Relaxed structures: Zn(0001) on ZnTiO3(10−14) (ilmenite structure)

The metal film is strained to fit the substrate, and the learned potential PET-MAD placed it. DFT then relaxed the substrate's upper half and the film's two nearest planes, with the rest of the film rigid.

The interface (72 O, 24 Ti and 100 Zn atoms), relaxed in r2SCAN+rVV10:
196
Lattice="-8.9976 0 0 -0.462 -12.5516 0 0 0 31.0533" pbc="T T F"
O -1.112 -8.775 5.5
O -3.957 -4.591 5.5
O -6.802 -0.407 5.5
O -7.664 -10.43 6.19
O -3.821 -9.583 6.198
O -1.511 -6.246 6.19
O -6.667 -5.399 6.198
O -4.356 -2.062 6.19
O -0.514 -1.215 6.198
Ti -8.763 -12.381 6.454
Ti -2.61 -8.197 6.454
Ti -5.455 -4.013 6.454
Zn -5.777 -10.2 6.655
Zn -8.623 -6.016 6.655
Zn -2.47 -1.832 6.655
Ti -9.007 -9.374 6.8
Ti -2.854 -5.191 6.8
Ti -5.7 -1.007 6.8
Zn -3.045 -11.191 7.048
O -1.08 -11.068 7.012
Zn -5.89 -7.007 7.048
O -3.925 -6.884 7.012
Zn -8.736 -2.823 7.048
O -6.77 -2.7 7.012
O -5.085 -11.952 7.207
O -7.93 -7.768 7.207
O -1.778 -3.585 7.207
O -1.706 -8.584 7.992
O -4.551 -4.4 7.992
O -7.396 -0.216 7.992
O -5.787 -8.891 8.17
O -8.632 -4.707 8.17
O -2.479 -0.523 8.17
O -8.475 -9.738 8.869
O -2.322 -5.554 8.869
O -5.168 -1.37 8.869
O -3.517 -10.578 8.982
O -6.362 -6.394 8.982
O -0.21 -2.211 8.982
Ti -4.642 -12.375 9.166
Ti -7.488 -8.191 9.166
Ti -1.335 -4.007 9.166
Zn -1.536 -10.255 9.307
Zn -4.381 -6.072 9.307
Zn -7.226 -1.888 9.307
Zn -7.819 -11.495 9.562
Zn -1.666 -7.312 9.562
Zn -4.511 -3.128 9.562
Ti -4.794 -9.401 9.673
Ti -7.639 -5.218 9.673
Ti -1.487 -1.034 9.673
O -5.871 -11.167 9.889
O -8.716 -6.983 9.889
O -2.563 -2.799 9.889
O -0.922 -12.04 9.955
O -3.767 -7.856 9.955
O -6.612 -3.672 9.955
O -6.439 -8.621 10.688
O -0.287 -4.438 10.688
O -3.132 -0.254 10.688
O -1.556 -9.018 10.922
O -4.409 -4.836 10.922
O -7.253 -0.655 10.924
O -4.223 -9.818 11.62
O -7.069 -5.629 11.612
O -0.923 -1.446 11.623
O -8.291 -10.693 11.681
O -2.143 -6.507 11.677
O -4.994 -2.321 11.688
Ti -9.358 -12.451 11.938
Ti -3.198 -8.276 11.931
Ti -6.047 -4.085 11.937
Zn -6.339 -10.384 11.982
Zn -9.184 -6.211 11.965
Zn -3.042 -2.005 11.992
Zn -3.587 -11.592 12.275
Zn -6.434 -7.401 12.264
Zn -0.288 -3.221 12.258
Ti -0.525 -9.508 12.419
Ti -3.38 -5.33 12.413
Ti -6.237 -1.143 12.421
O -1.63 -11.26 12.618
O -4.477 -7.088 12.618
O -7.329 -2.901 12.632
O -5.689 -12.141 12.695
O -8.508 -7.96 12.678
O -2.382 -3.765 12.682
O -2.2 -8.745 13.452
O -9.146 -4.939 13.521
O -5.066 -4.558 13.458
O -7.901 -0.377 13.454
O -6.286 -9.137 13.566
O -3.008 -0.748 13.568
O -9.03 -9.912 14.392
O -6.888 -6.599 14.438
O -2.905 -5.735 14.372
O -5.759 -1.55 14.408
O -4.051 -10.787 14.463
O -0.767 -2.415 14.477
Zn -2.094 -10.578 14.621
Zn -4.939 -6.396 14.605
Zn -7.808 -2.221 14.613
Ti -5.151 -12.508 14.662
Ti -7.957 -8.322 14.667
Ti -1.877 -4.101 14.657
Ti -8.253 -5.386 15.032
Zn -8.402 -11.683 15.12
Ti -5.351 -9.544 15.081
Zn -2.187 -7.469 15.067
Zn -5.106 -3.315 15.121
Ti -2.059 -1.146 15.093
O -1.397 -12.277 15.332
O -9.236 -7.193 15.322
O -6.411 -11.368 15.39
O -4.211 -8.078 15.389
O -7.133 -3.91 15.429
O -3.144 -3.029 15.361
O -6.867 -8.826 16.046
O -0.785 -4.712 15.991
O -3.624 -0.503 16.041
Zn -3.747 -7.862 17.498
Zn -7.298 -3.842 17.62
Zn -6.645 -11.257 17.74
Zn -9.051 -11.818 17.991
Zn -1.931 -9.882 17.971
Zn -6.138 -8.491 18.047
Zn -1.343 -7.301 18.04
Zn -5.555 -5.88 18.017
Zn -0.727 -4.563 18.034
Zn -6.784 -1.28 18.023
Zn -4.375 -0.656 17.988
Zn -4.94 -3.284 18.127
Zn -0.18 -1.935 18.078
Zn -4.319 -10.478 18.196
Zn -8.537 -9.259 18.236
Zn -7.938 -6.518 18.244
Zn -3.143 -5.323 18.183
Zn -2.544 -2.649 18.192
Zn -2.416 -12.504 18.287
Zn -3.863 -12.063 20.448
Zn -3.294 -9.409 20.415
Zn -7.493 -8.138 20.444
Zn -5.099 -7.457 20.404
Zn -0.341 -6.136 20.424
Zn -4.544 -4.848 20.446
Zn -8.74 -3.504 20.388
Zn -6.359 -2.851 20.431
Zn -3.973 -2.171 20.424
Zn -8.173 -0.862 20.392
Zn -5.793 -0.19 20.412
Zn -1.445 -11.399 20.494
Zn -8.046 -10.8 20.458
Zn -5.684 -10.086 20.468
Zn -0.918 -8.784 20.476
Zn -2.722 -6.821 20.486
Zn -6.934 -5.465 20.501
Zn -2.14 -4.173 20.47
Zn -1.562 -1.529 20.548
Zn -2.453 -12.495 22.806
Zn -9.059 -11.834 22.806
Zn -6.667 -11.173 22.806
Zn -4.275 -10.513 22.806
Zn -1.883 -9.852 22.806
Zn -8.488 -9.191 22.806
Zn -6.096 -8.531 22.806
Zn -3.704 -7.87 22.806
Zn -1.312 -7.21 22.806
Zn -7.917 -6.549 22.806
Zn -5.525 -5.888 22.806
Zn -3.133 -5.228 22.806
Zn -0.741 -4.567 22.806
Zn -7.346 -3.907 22.806
Zn -4.954 -3.246 22.806
Zn -2.562 -2.585 22.806
Zn -0.17 -1.925 22.806
Zn -6.776 -1.264 22.806
Zn -4.383 -0.604 22.806
Zn -3.858 -12.054 25.177
Zn -1.466 -11.393 25.177
Zn -8.071 -10.733 25.177
Zn -5.679 -10.072 25.177
Zn -3.287 -9.412 25.177
Zn -0.895 -8.751 25.177
Zn -7.5 -8.091 25.177
Zn -5.108 -7.43 25.177
Zn -2.716 -6.769 25.177
Zn -0.324 -6.109 25.177
Zn -6.929 -5.448 25.177
Zn -4.537 -4.787 25.177
Zn -2.145 -4.127 25.177
Zn -8.751 -3.466 25.177
Zn -6.359 -2.806 25.177
Zn -3.967 -2.145 25.177
Zn -1.574 -1.484 25.177
Zn -8.18 -0.824 25.177
Zn -5.788 -0.163 25.177

The strained film alone (76 Zn atoms), relaxed in r2SCAN+rVV10:
76
Lattice="-8.9976 0 0 -0.462 -12.5516 0 0 0 31.0533" pbc="T T F"
Zn -6.687 -11.175 18.027
Zn -3.732 -7.852 18.021
Zn -2.472 -12.483 18.126
Zn -9.079 -11.816 18.079
Zn -4.302 -10.502 18.116
Zn -1.91 -9.839 18.08
Zn -8.515 -9.187 18.114
Zn -6.126 -8.519 18.096
Zn -1.332 -7.207 18.085
Zn -7.944 -6.536 18.127
Zn -5.552 -5.872 18.087
Zn -3.158 -5.217 18.1
Zn -0.764 -4.556 18.093
Zn -7.367 -3.885 18.051
Zn -4.971 -3.233 18.091
Zn -2.582 -2.578 18.104
Zn -0.195 -1.91 18.094
Zn -6.8 -1.252 18.076
Zn -4.408 -0.595 18.073
Zn -3.857 -12.079 20.458
Zn -1.462 -11.417 20.466
Zn -8.066 -10.763 20.464
Zn -5.677 -10.1 20.465
Zn -3.288 -9.428 20.453
Zn -0.895 -8.783 20.468
Zn -7.495 -8.12 20.462
Zn -5.101 -7.458 20.453
Zn -2.717 -6.805 20.453
Zn -0.325 -6.139 20.462
Zn -6.928 -5.471 20.462
Zn -4.534 -4.819 20.467
Zn -2.14 -4.158 20.463
Zn -8.745 -3.494 20.454
Zn -6.357 -2.836 20.456
Zn -3.966 -2.173 20.46
Zn -1.57 -1.513 20.477
Zn -8.176 -0.849 20.458
Zn -5.787 -0.19 20.457
Zn -2.453 -12.495 22.806
Zn -9.059 -11.834 22.806
Zn -6.667 -11.173 22.806
Zn -4.275 -10.513 22.806
Zn -1.883 -9.852 22.806
Zn -8.488 -9.191 22.806
Zn -6.096 -8.531 22.806
Zn -3.704 -7.87 22.806
Zn -1.312 -7.21 22.806
Zn -7.917 -6.549 22.806
Zn -5.525 -5.888 22.806
Zn -3.133 -5.228 22.806
Zn -0.741 -4.567 22.806
Zn -7.346 -3.907 22.806
Zn -4.954 -3.246 22.806
Zn -2.562 -2.585 22.806
Zn -0.17 -1.925 22.806
Zn -6.776 -1.264 22.806
Zn -4.383 -0.604 22.806
Zn -3.858 -12.054 25.177
Zn -1.466 -11.393 25.177
Zn -8.071 -10.733 25.177
Zn -5.679 -10.072 25.177
Zn -3.287 -9.412 25.177
Zn -0.895 -8.751 25.177
Zn -7.5 -8.091 25.177
Zn -5.108 -7.43 25.177
Zn -2.716 -6.769 25.177
Zn -0.324 -6.109 25.177
Zn -6.929 -5.448 25.177
Zn -4.537 -4.787 25.177
Zn -2.145 -4.127 25.177
Zn -8.751 -3.466 25.177
Zn -6.359 -2.806 25.177
Zn -3.967 -2.145 25.177
Zn -1.574 -1.484 25.177
Zn -8.18 -0.824 25.177
Zn -5.788 -0.163 25.177

The substrate's slab alone (72 O, 24 Ti and 24 Zn atoms), relaxed in r2SCAN+rVV10:
120
Lattice="-8.9976 0 0 -0.462 -12.5516 0 0 0 31.0533" pbc="T T F"
O -1.112 -8.775 5.5
O -3.957 -4.591 5.5
O -6.802 -0.407 5.5
O -7.664 -10.43 6.19
O -3.821 -9.583 6.198
O -1.511 -6.246 6.19
O -6.667 -5.399 6.198
O -4.356 -2.062 6.19
O -0.514 -1.215 6.198
Ti -8.763 -12.381 6.454
Ti -2.61 -8.197 6.454
Ti -5.455 -4.013 6.454
Zn -5.777 -10.2 6.655
Zn -8.623 -6.016 6.655
Zn -2.47 -1.832 6.655
Ti -9.007 -9.374 6.8
Ti -2.854 -5.191 6.8
Ti -5.7 -1.007 6.8
Zn -3.045 -11.191 7.048
O -1.08 -11.068 7.012
Zn -5.89 -7.007 7.048
O -3.925 -6.884 7.012
Zn -8.736 -2.823 7.048
O -6.77 -2.7 7.012
O -5.085 -11.952 7.207
O -7.93 -7.768 7.207
O -1.778 -3.585 7.207
O -1.706 -8.584 7.992
O -4.551 -4.4 7.992
O -7.396 -0.216 7.992
O -5.787 -8.891 8.17
O -8.632 -4.707 8.17
O -2.479 -0.523 8.17
O -8.475 -9.738 8.869
O -2.322 -5.554 8.869
O -5.168 -1.37 8.869
O -3.517 -10.578 8.982
O -6.362 -6.394 8.982
O -0.21 -2.211 8.982
Ti -4.642 -12.375 9.166
Ti -7.488 -8.191 9.166
Ti -1.335 -4.007 9.166
Zn -1.536 -10.255 9.307
Zn -4.381 -6.072 9.307
Zn -7.226 -1.888 9.307
Zn -7.819 -11.495 9.562
Zn -1.666 -7.312 9.562
Zn -4.511 -3.128 9.562
Ti -4.794 -9.401 9.673
Ti -7.639 -5.218 9.673
Ti -1.487 -1.034 9.673
O -5.871 -11.167 9.889
O -8.716 -6.983 9.889
O -2.563 -2.799 9.889
O -0.922 -12.04 9.955
O -3.767 -7.856 9.955
O -6.612 -3.672 9.955
O -6.439 -8.621 10.688
O -0.287 -4.438 10.688
O -3.132 -0.254 10.688
O -1.551 -9.01 10.913
O -4.396 -4.826 10.913
O -7.241 -0.642 10.913
O -4.231 -9.815 11.619
O -7.076 -5.631 11.619
O -0.924 -1.447 11.619
O -8.287 -10.677 11.696
O -2.135 -6.493 11.696
O -4.98 -2.309 11.696
Ti -9.359 -12.449 11.909
Ti -3.207 -8.265 11.909
Ti -6.052 -4.082 11.909
Zn -6.338 -10.356 12.02
Zn -9.183 -6.172 12.02
Zn -3.031 -1.988 12.02
Zn -3.62 -11.601 12.266
Zn -6.465 -7.417 12.266
Zn -0.312 -3.233 12.266
Ti -0.51 -9.471 12.426
Ti -3.355 -5.287 12.426
Ti -6.201 -1.104 12.426
O -1.642 -11.268 12.594
O -4.487 -7.084 12.594
O -7.332 -2.9 12.594
O -5.674 -12.106 12.718
O -8.519 -7.922 12.718
O -2.367 -3.739 12.718
O -2.222 -8.774 13.418
O -5.067 -4.59 13.418
O -7.912 -0.406 13.418
O -6.294 -9.08 13.589
O -9.14 -4.896 13.589
O -2.987 -0.712 13.589
O -9.071 -9.893 14.378
O -2.918 -5.71 14.378
O -5.764 -1.526 14.378
Zn -2.114 -10.657 14.531
Zn -4.96 -6.473 14.531
Zn -7.805 -2.289 14.531
O -4.078 -10.777 14.578
O -6.923 -6.593 14.578
O -0.771 -2.41 14.578
Ti -5.147 -12.469 14.785
Ti -7.993 -8.286 14.785
Ti -1.84 -4.102 14.785
Zn -8.38 -11.648 14.933
Zn -2.228 -7.464 14.933
Zn -5.073 -3.28 14.933
Ti -5.392 -9.465 15.129
Ti -8.237 -5.281 15.129
Ti -2.085 -1.097 15.129
O -1.337 -12.262 15.386
O -6.494 -11.418 15.395
O -4.183 -8.078 15.386
O -0.341 -7.234 15.395
O -7.028 -3.894 15.386
O -3.187 -3.051 15.395
O -6.89 -8.889 16.084
O -0.738 -4.705 16.084
O -3.583 -0.521 16.084

The strained film alone (76 Zn atoms), relaxed in r2SCAN+rVV10:
76
Lattice="-8.9976 0 0 -0.462 -12.5516 0 0 0 31.0533" pbc="T T F"
Zn -4.786 -12.192 18.115
Zn -2.394 -11.532 18.115
Zn -8.999 -10.871 18.115
Zn -6.607 -10.21 18.115
Zn -4.215 -9.55 18.115
Zn -1.823 -8.889 18.115
Zn -8.429 -8.229 18.115
Zn -6.037 -7.568 18.115
Zn -3.644 -6.907 18.115
Zn -1.252 -6.247 18.115
Zn -7.858 -5.586 18.115
Zn -5.466 -4.926 18.115
Zn -3.074 -4.265 18.115
Zn -0.682 -3.604 18.115
Zn -7.287 -2.944 18.115
Zn -4.895 -2.283 18.115
Zn -2.503 -1.622 18.115
Zn -0.111 -0.962 18.115
Zn -6.716 -0.301 18.115
Zn -8.551 -12.449 20.482
Zn -6.159 -11.789 20.482
Zn -3.767 -11.128 20.482
Zn -1.375 -10.468 20.482
Zn -7.98 -9.807 20.482
Zn -5.588 -9.146 20.482
Zn -3.196 -8.486 20.482
Zn -0.804 -7.825 20.482
Zn -7.409 -7.165 20.482
Zn -5.017 -6.504 20.482
Zn -2.625 -5.843 20.482
Zn -0.233 -5.183 20.482
Zn -6.839 -4.522 20.482
Zn -4.447 -3.861 20.482
Zn -2.054 -3.201 20.482
Zn -8.66 -2.54 20.482
Zn -6.268 -1.88 20.482
Zn -3.876 -1.219 20.482
Zn -1.484 -0.558 20.482
Zn -4.759 -12.194 22.82
Zn -2.367 -11.534 22.82
Zn -8.973 -10.873 22.82
Zn -6.581 -10.213 22.82
Zn -4.188 -9.552 22.82
Zn -1.796 -8.891 22.82
Zn -8.402 -8.231 22.82
Zn -6.01 -7.57 22.82
Zn -3.618 -6.91 22.82
Zn -1.226 -6.249 22.82
Zn -7.831 -5.588 22.82
Zn -5.439 -4.928 22.82
Zn -3.047 -4.267 22.82
Zn -0.655 -3.606 22.82
Zn -7.26 -2.946 22.82
Zn -4.868 -2.285 22.82
Zn -2.476 -1.625 22.82
Zn -0.084 -0.964 22.82
Zn -6.689 -0.303 22.82
Zn -8.556 -12.415 25.191
Zn -6.164 -11.754 25.191
Zn -3.772 -11.093 25.191
Zn -1.38 -10.433 25.191
Zn -7.985 -9.772 25.191
Zn -5.593 -9.111 25.191
Zn -3.201 -8.451 25.191
Zn -0.809 -7.79 25.191
Zn -7.414 -7.13 25.191
Zn -5.022 -6.469 25.191
Zn -2.63 -5.809 25.191
Zn -0.238 -5.148 25.191
Zn -6.843 -4.487 25.191
Zn -4.451 -3.827 25.191
Zn -2.059 -3.166 25.191
Zn -8.665 -2.505 25.191
Zn -6.272 -1.845 25.191
Zn -3.88 -1.184 25.191
Zn -1.488 -0.524 25.191
